Relaxed crystal structures

TiV2B (Cmcm), no spin, relaxed in r2SCAN:
{"group": "Cmcm", "cell": {"a": 3.164, "b": 8.906, "c": 6.918}, "sites": [["Ti", "4c", 0, 0.0611, 0.25], ["V", "8f", 0, 0.3533, 0.0511], ["B", "4c", 0, 0.7691, 0.25]]}
